Relaxed structures: Cmcm Pd3S(001) on P63/mmc Ru(10-10)

4 cells of Pd3S(001) on 7 of Ru(10-10), with [1-30] along [1-21-6]; the film is strained by +2.2% and −0.1% in the plane and −2.6% along its normal. The learned potential PET-MAD placed the film on the substrate, for up to three pairs of terminations. DFT then relaxed up to 6 Å on each side of the interface, with the rest of the substrate held and the rest of the film rigid, and the same atoms of each slab alone.

The interface (48 Pd, 70 Ru and 16 S atoms), relaxed in r2SCAN+rVV10:
134
Lattice="2.6992 8.5338 0 -8.0975 4.2669 0 0 0 35.84" pbc="T T F"
Ru -5.397 3.196 6.772
Ru -2.698 3.196 6.772
Ru 0.001 3.196 6.772
Ru -5.397 7.463 6.772
Ru -2.698 7.463 6.772
Ru 0.001 7.463 6.772
Ru -5.397 11.73 6.772
Ru -1.348 1.063 7.434
Ru -6.746 5.33 7.434
Ru -4.047 5.33 7.434
Ru -1.348 5.33 7.434
Ru 1.352 5.33 7.434
Ru -4.047 9.597 7.434
Ru -1.348 9.597 7.434
Ru -4.05 3.199 8.958
Ru -1.35 3.199 8.958
Ru -6.749 7.466 8.958
Ru -4.05 7.466 8.958
Ru -1.35 7.466 8.958
Ru 1.349 7.466 8.958
Ru -4.05 11.732 8.958
Ru 0 1.065 9.727
Ru -5.399 5.332 9.727
Ru -2.699 5.332 9.727
Ru 0 5.332 9.727
Ru -5.399 9.598 9.727
Ru -2.699 9.598 9.727
Ru 0 9.598 9.727
Ru -5.399 3.2 11.312
Ru -2.7 3.2 11.312
Ru -0.001 3.2 11.312
Ru -5.399 7.466 11.312
Ru -2.7 7.466 11.312
Ru -0.001 7.466 11.312
Ru -5.399 11.733 11.312
Ru -1.349 1.072 12.079
Ru -6.749 5.341 12.085
Ru -4.05 5.337 12.076
Ru -1.35 5.331 12.078
Ru 1.346 5.326 12.068
Ru -4.044 9.598 12.081
Ru -1.346 9.597 12.08
Ru -4.038 3.196 13.632
Ru 1.34 7.467 13.622
Ru -4.041 11.743 13.649
Ru -1.351 3.192 13.674
Ru -6.741 7.474 13.666
Ru -4.061 7.462 13.666
Ru -1.342 7.469 13.655
Ru -0.008 1.065 14.406
Ru -5.392 5.339 14.425
Ru -2.709 5.348 14.411
Ru 0.018 5.336 14.421
Ru -5.392 9.611 14.372
Ru -2.697 9.598 14.4
Ru 0.004 9.601 14.409
Ru -5.337 3.215 15.898
Ru -2.713 3.227 15.937
Ru -0.002 3.156 15.949
Ru -5.439 7.479 15.942
Ru -2.721 7.494 15.942
Ru 0.019 7.497 15.928
Ru -5.465 11.743 15.889
Ru -1.332 5.333 16.614
Ru -6.778 5.286 16.72
Ru 1.346 5.281 16.698
Ru -4.029 5.362 16.707
Ru -1.357 9.549 16.736
Ru -4.04 9.691 16.681
Ru -1.338 1.097 16.807
S -4.061 11.764 17.838
S -3.588 7.103 18.168
Pd -1.467 3.431 18.423
Pd -1.18 7.223 18.435
Pd 1.537 7.328 18.376
S -2.907 1.683 18.54
Pd -4.426 3.485 18.618
S 0.112 5.221 18.612
Pd -5.211 8.759 18.839
Pd -5.561 6.035 18.973
Pd -2.554 9.372 19.242
Pd -0.011 1.089 19.27
Pd -2.964 5.572 19.892
Pd -4.299 11.265 20.041
Pd 0.703 3.654 20.176
Pd 0.145 8.81 20.221
Pd -5.422 4.56 21.49
Pd -4.899 7.307 21.486
S -3.712 9.382 21.484
Pd -1.42 2.438 21.623
S -3.103 4.027 21.585
S -7.142 6.13 21.584
Pd -2.083 7.705 21.649
S 0.291 7.118 21.74
Pd -6.064 9.869 21.69
Pd -1.609 10.55 21.67
Pd -0.939 5.172 21.794
Pd 2.454 8.435 21.888
Pd 0.769 3.546 23.18
Pd -3.28 5.68 23.18
Pd 0.094 8.88 23.18
Pd -3.955 11.013 23.18
Pd -0.444 1.465 24.7
S -2.793 2.044 24.709
Pd -4.492 3.599 24.7
Pd -1.585 4.026 24.705
S -6.842 4.177 24.709
S 0.581 5.244 24.709
Pd -5.634 6.16 24.705
Pd -1.118 6.799 24.7
Pd 1.789 7.226 24.705
S -3.468 7.378 24.709
Pd -5.167 8.932 24.7
Pd -2.26 9.36 24.705
Pd 0.769 3.55 26.243
Pd -3.28 5.684 26.243
Pd 0.094 8.884 26.243
Pd -3.954 11.017 26.243
Pd -1.391 2.498 27.714
Pd -5.439 4.632 27.714
Pd -0.933 5.274 27.709
Pd -4.981 7.408 27.709
Pd -2.065 7.832 27.714
Pd 2.441 8.474 27.709
Pd -6.114 9.966 27.714
Pd -1.607 10.608 27.709
S -3.089 4.011 27.877
S -7.138 6.145 27.877
S 0.285 7.211 27.877
S -3.764 9.345 27.877
Pd 0.766 3.699 29.139
Pd -3.283 5.833 29.139
Pd 0.091 9.033 29.139
Pd -3.958 11.166 29.139

The strained slab of Cmcm Pd3S(001) alone (48 Pd and 16 S atoms), relaxed in r2SCAN+rVV10:
64
Lattice="2.6992 8.5338 0 -8.0975 4.2669 0 0 0 24" pbc="T T F"
S -2.76 1.804 6.591
S -6.808 3.938 6.591
S 0.615 5.005 6.591
S -3.433 7.139 6.591
Pd -0.372 1.224 7.029
Pd -4.421 3.359 7.028
Pd -1.573 3.772 6.994
Pd -5.622 5.906 6.994
Pd -1.047 6.559 7.027
Pd 1.801 6.972 6.995
Pd -5.095 8.692 7.028
Pd -2.248 9.107 6.992
Pd 0.786 3.43 8.3
Pd -3.263 5.563 8.3
Pd 0.11 8.763 8.3
Pd -3.938 10.897 8.299
Pd -1.401 2.355 9.804
Pd -5.449 4.489 9.804
Pd -0.915 5.121 9.78
Pd -4.964 7.254 9.781
Pd -2.075 7.689 9.804
Pd 2.459 8.321 9.78
Pd -6.124 9.823 9.804
Pd -1.59 10.455 9.781
S -3.103 3.938 9.897
S -7.151 6.072 9.897
S 0.271 7.138 9.898
S -3.777 9.272 9.897
Pd 0.77 3.533 11.387
Pd -3.279 5.666 11.387
Pd 0.095 8.866 11.387
Pd -3.953 11 11.387
Pd -0.442 1.452 12.907
S -2.792 2.03 12.916
Pd -4.491 3.585 12.907
Pd -1.584 4.013 12.912
S -6.841 4.164 12.916
S 0.582 5.231 12.916
Pd -5.633 6.146 12.912
Pd -1.117 6.785 12.907
Pd 1.79 7.213 12.912
S -3.467 7.364 12.916
Pd -5.166 8.919 12.907
Pd -2.259 9.346 12.912
Pd 0.77 3.536 14.45
Pd -3.278 5.67 14.45
Pd 0.096 8.87 14.45
Pd -3.953 11.004 14.45
Pd -1.389 2.485 15.921
Pd -5.438 4.618 15.921
Pd -0.931 5.261 15.916
Pd -4.98 7.394 15.916
Pd -2.064 7.819 15.921
Pd 2.443 8.461 15.916
Pd -6.113 9.952 15.921
Pd -1.606 10.594 15.916
S -3.088 3.998 16.084
S -7.136 6.131 16.084
S 0.286 7.198 16.084
S -3.762 9.331 16.084
Pd 0.767 3.686 17.346
Pd -3.281 5.819 17.346
Pd 0.093 9.019 17.346
Pd -3.956 11.153 17.346

The interface (48 Pd, 70 Ru and 16 S atoms), relaxed in r2SCAN+rVV10:
134
Lattice="2.6992 8.5338 0 -8.0975 4.2669 0 0 0 35.84" pbc="T T F"
Ru -5.397 3.196 6.883
Ru -2.698 3.196 6.883
Ru 0.001 3.196 6.883
Ru -5.397 7.463 6.883
Ru -2.698 7.463 6.883
Ru 0.001 7.463 6.883
Ru -5.397 11.73 6.883
Ru -1.348 1.063 7.544
Ru -6.746 5.33 7.544
Ru -4.047 5.33 7.544
Ru -1.348 5.33 7.544
Ru 1.352 5.33 7.544
Ru -4.047 9.597 7.544
Ru -1.348 9.597 7.544
Ru -4.05 3.199 9.068
Ru -1.35 3.199 9.068
Ru -6.749 7.466 9.068
Ru -4.05 7.466 9.068
Ru -1.35 7.466 9.068
Ru 1.349 7.466 9.068
Ru -4.05 11.732 9.068
Ru 0 1.065 9.837
Ru -5.399 5.332 9.837
Ru -2.699 5.332 9.837
Ru 0 5.332 9.837
Ru -5.399 9.598 9.837
Ru -2.699 9.598 9.837
Ru 0 9.598 9.837
Ru -5.399 3.2 11.422
Ru -2.7 3.2 11.422
Ru -0.001 3.2 11.422
Ru -5.399 7.466 11.422
Ru -2.7 7.466 11.422
Ru -0.001 7.466 11.422
Ru -5.399 11.733 11.422
Ru -1.351 1.075 12.202
Ru -6.742 5.336 12.189
Ru -4.053 5.329 12.193
Ru -1.344 5.324 12.196
Ru 1.354 5.334 12.194
Ru -4.053 9.602 12.19
Ru -1.348 9.607 12.189
Ru -4.05 7.461 13.746
Ru -1.336 7.465 13.736
Ru -4.047 11.749 13.749
Ru -4.033 3.204 13.779
Ru -1.344 3.203 13.799
Ru -6.745 7.472 13.769
Ru 1.358 7.471 13.761
Ru 0.008 1.072 14.522
Ru -2.676 5.332 14.511
Ru 0.004 5.326 14.534
Ru -5.39 9.605 14.547
Ru -2.7 9.603 14.503
Ru -5.401 5.338 14.553
Ru 0.002 9.608 14.558
Ru -2.689 7.47 15.947
Ru -5.383 3.152 15.977
Ru 0.032 3.22 16.038
Ru 0.007 7.45 15.963
Ru -5.409 7.508 15.986
Ru -5.355 11.74 15.986
Ru -2.698 3.219 16.122
Ru -1.344 1.011 16.823
Ru -4.005 5.407 16.83
Ru -1.36 9.561 16.835
Ru -6.771 5.327 16.926
Ru -1.356 5.373 16.884
Ru -3.988 9.583 16.888
Ru 1.368 5.434 16.979
Pd -5.367 2.973 18.529
Pd -2.771 7.315 18.472
Pd -5.67 7.636 18.544
Pd -0.021 7.676 18.501
Pd -5.436 11.957 18.543
Pd -0.272 2.668 18.551
S -5.145 5.298 18.774
Pd -2.868 1.79 19.064
Pd -2.823 4.513 19.091
S -5.98 9.844 19.246
Pd -0.187 5.192 19.497
Pd -3.754 9.524 19.923
S -1.581 8.638 20.006
Pd -6.919 5.198 20.109
S -1.453 3.225 20.448
Pd -4.373 6.375 20.645
Pd -1.223 1.088 21.206
Pd -5.083 3.482 21.233
Pd -1.653 6.695 21.225
Pd -6.112 8.634 21.22
Pd -4.601 10.748 22.635
Pd -2.786 2.933 22.746
Pd -3.48 8.229 22.743
Pd -6.862 5.032 22.845
S -1.569 5.012 22.803
Pd 0.586 6.097 22.847
S -5.627 7.047 22.791
S 1.809 8.053 22.796
S -2.266 10.309 22.765
Pd 0.039 3.291 22.858
Pd -0.59 8.693 22.893
Pd -3.936 5.448 23.098
Pd -1.123 1.272 24.358
Pd -5.172 3.405 24.358
Pd -1.798 6.605 24.358
Pd -5.847 8.739 24.358
S -1.311 2.973 25.875
Pd -3.006 4.535 25.896
Pd -0.107 4.961 25.907
S -5.36 5.106 25.875
Pd -7.055 6.669 25.896
Pd -4.156 7.094 25.907
Pd 0.368 7.736 25.896
S -1.986 8.306 25.875
Pd -3.681 9.869 25.896
Pd -0.782 10.294 25.907
S -6.034 10.44 25.875
Pd -4.831 12.428 25.907
Pd -1.121 1.323 27.441
Pd -5.17 3.456 27.441
Pd -1.796 6.657 27.441
Pd -5.845 8.79 27.441
Pd -2.809 3.078 28.801
Pd 0.062 3.498 28.765
Pd -6.857 5.211 28.801
Pd -3.987 5.631 28.765
Pd 0.565 6.278 28.801
Pd -3.483 8.412 28.801
Pd -0.613 8.832 28.765
Pd -4.662 10.965 28.765
S -1.611 5.048 29.086
S -5.66 7.181 29.086
S 1.763 8.248 29.086
S -2.286 10.381 29.086

The strained slab of Cmcm Pd3S(001) alone (48 Pd and 16 S atoms), relaxed in r2SCAN+rVV10:
64
Lattice="2.6992 8.5338 0 -8.0975 4.2669 0 0 0 25.6" pbc="T T F"
S -5.5 5.995 7.259
Pd -5.132 3.819 7.822
Pd -3.349 6.78 7.766
Pd -5.695 8.256 7.859
Pd 0.315 2.082 7.972
S -5.981 10.46 8.61
Pd -0.198 4.846 8.705
S -1.552 3.011 8.78
Pd 0.439 7.77 8.776
S -1.876 8.228 8.796
Pd -3.588 9.942 8.764
Pd -0.807 10.338 8.841
Pd -4.856 12.378 9.121
Pd -3.011 4.604 9.45
Pd -5.698 5.805 9.633
Pd -3.838 7.676 10.276
Pd -1.115 1.394 10.385
Pd -6.146 9.087 10.432
Pd -5.202 3.311 10.509
Pd -1.388 6.59 10.454
S -5.702 7.164 11.803
S 1.869 8.214 11.933
Pd -2.739 2.951 12.042
S -1.581 4.965 12.007
Pd -0.482 8.687 12.002
S -2.07 10.317 12.024
Pd -4.609 10.849 12.006
Pd 0.098 3.385 12.069
Pd -6.8 5.088 12.056
Pd -3.944 5.542 12.096
Pd 0.676 6.224 12.316
Pd -3.271 8.542 12.653
Pd -1.058 1.247 13.593
Pd -5.106 3.38 13.593
Pd -1.732 6.58 13.593
Pd -5.781 8.714 13.593
S -1.245 2.948 15.11
Pd -2.94 4.511 15.131
Pd -0.041 4.936 15.142
S -5.294 5.081 15.11
Pd -6.989 6.644 15.131
Pd -4.09 7.069 15.142
Pd 0.433 7.711 15.131
S -1.92 8.281 15.11
Pd -3.615 9.844 15.131
Pd -0.716 10.27 15.142
S -5.969 10.415 15.11
Pd -4.765 12.403 15.142
Pd -1.056 1.298 16.676
Pd -5.104 3.432 16.676
Pd -1.73 6.632 16.676
Pd -5.779 8.765 16.676
Pd -2.743 3.053 18.036
Pd 0.127 3.473 18
Pd -6.792 5.186 18.036
Pd -3.921 5.606 18
Pd 0.631 6.253 18.036
Pd -3.418 8.387 18.036
Pd -0.547 8.807 18
Pd -4.596 10.94 18
S -1.546 5.023 18.321
S -5.594 7.156 18.321
S 1.828 8.223 18.321
S -2.22 10.357 18.321
